Relaxed surfaces of MgTe (F-43m)

Miller indices refer to the conventional cell with roughly a = 6.5 Å. A slab's termination, or an adsorbate's site, needn't be the most stable one. Unless it was free, the lattice is the bulk crystal's, which may come from another functional.

A (110) slab (7 Mg and 7 Te atoms), relaxed in r2SCAN:
14
Lattice="4.5719 0 0 0 6.4656 0 0 0 28.0356" pbc="T T F"
Te 2.286 1.677 6.99
Mg 0 0.377 7.684
Mg 2.286 3.133 9.346
Te 0 4.757 9.476
Te 2.286 1.549 11.702
Mg 0 6.385 11.76
Mg 2.286 3.133 14.018
Te 0 4.752 14.018
Te 2.286 1.549 16.334
Mg 0 6.385 16.275
Te 0 4.757 18.559
Mg 2.286 3.133 18.689
Mg 0 0.377 20.352
Te 2.286 1.677 21.045

A (100) slab (10 Mg and 10 Te atoms), relaxed in r2SCAN:
20
Lattice="6.4656 0 0 0 6.4656 0 0 0 30.484" pbc="T T F"
Te 1.758 1.748 8.791
Te 4.708 4.717 8.791
Mg 0 0 9.702
Mg 3.233 0 10.322
Mg 0 3.233 10.299
Te 4.926 1.555 12.013
Te 1.539 4.91 12.013
Mg 3.233 3.233 13.523
Mg 0 0 13.733
Te 1.695 1.616 15.242
Te 4.77 4.849 15.242
Mg 0 3.233 16.751
Mg 3.233 0 16.961
Te 4.926 1.678 18.471
Te 1.539 4.788 18.471
Mg 0 0 20.185
Mg 3.233 3.233 20.162
Mg 0 3.233 20.782
Te 1.758 1.485 21.693
Te 4.708 4.981 21.693

A (331) slab (11 Mg and 11 Te atoms), relaxed in r2SCAN with the first 10 atoms held:
22
Lattice="4.5719 0 0 2.2859 9.9641 0 0 0 29.5239" pbc="T T F"
Te 2.286 2.622 11.61
Mg 4.572 1.049 11.981
Te 4.572 6.293 13.093
Mg 2.286 4.72 13.464
Te 0 0 14.577
Mg 4.572 8.391 14.947
Te 2.286 3.671 16.06
Mg 4.572 2.098 16.431
Te 4.572 7.342 17.543
Mg 2.286 5.769 17.914
Te 2.286 1.577 7.058
Mg 4.572 0.518 8.004
Te 4.572 5.24 8.52
Mg 2.286 3.739 8.819
Mg 4.572 7.225 10.321
Te 2.286 8.851 10.262
Te 4.572 0.96 19.045
Mg 4.572 9.362 19.458
Mg 4.572 3.341 20.237
Te 2.286 4.763 20.677
Mg 2.286 7.301 21.777
Te 4.572 8.665 22.185

A (211) slab (24 Mg and 24 Te atoms), relaxed in r2SCAN with the first 20 atoms held:
48
Lattice="9.1437 0 0 0 11.1987 0 0 0 30.1574" pbc="T T F"
Te 0 4.666 12.439
Te 4.572 4.666 12.439
Mg 0 7.466 12.439
Mg 4.572 7.466 12.439
Te 2.286 0.933 13.759
Te 6.858 0.933 13.759
Mg 2.286 3.733 13.759
Mg 6.858 3.733 13.759
Mg 0 0 15.079
Mg 4.572 0 15.079
Te 0 8.399 15.079
Te 4.572 8.399 15.079
Te 2.286 4.666 16.398
Te 6.858 4.666 16.398
Mg 2.286 7.466 16.398
Mg 6.858 7.466 16.398
Te 0 0.933 17.718
Te 4.572 0.933 17.718
Mg 0 3.733 17.718
Mg 4.572 3.733 17.718
Te 0 8.2 7.072
Te 2.334 4.33 8.315
Te 6.81 4.33 8.315
Mg 1.851 6.9 8.601
Mg 7.292 6.9 8.601
Mg 0 9.599 9.34
Te 4.572 0.794 9.567
Mg 0 3.78 9.681
Mg 4.572 3.573 9.774
Te 0 0.975 9.969
Te 2.246 8.431 10.986
Te 6.898 8.431 10.986
Mg 2.435 0.192 11.099
Mg 6.709 0.192 11.099
Te 2.361 8.413 19.021
Te 6.783 8.413 19.021
Mg 2.273 0.046 19.136
Mg 6.871 0.046 19.136
Mg 0 7.381 19.876
Te 4.572 4.724 20.34
Te 0 4.666 20.427
Mg 4.572 7.573 20.662
Mg 2.357 3.328 21.128
Mg 6.787 3.328 21.128
Te 2.137 0.77 21.795
Te 7.007 0.77 21.795
Mg 4.572 10.793 22.39
Te 4.572 8.27 23.191
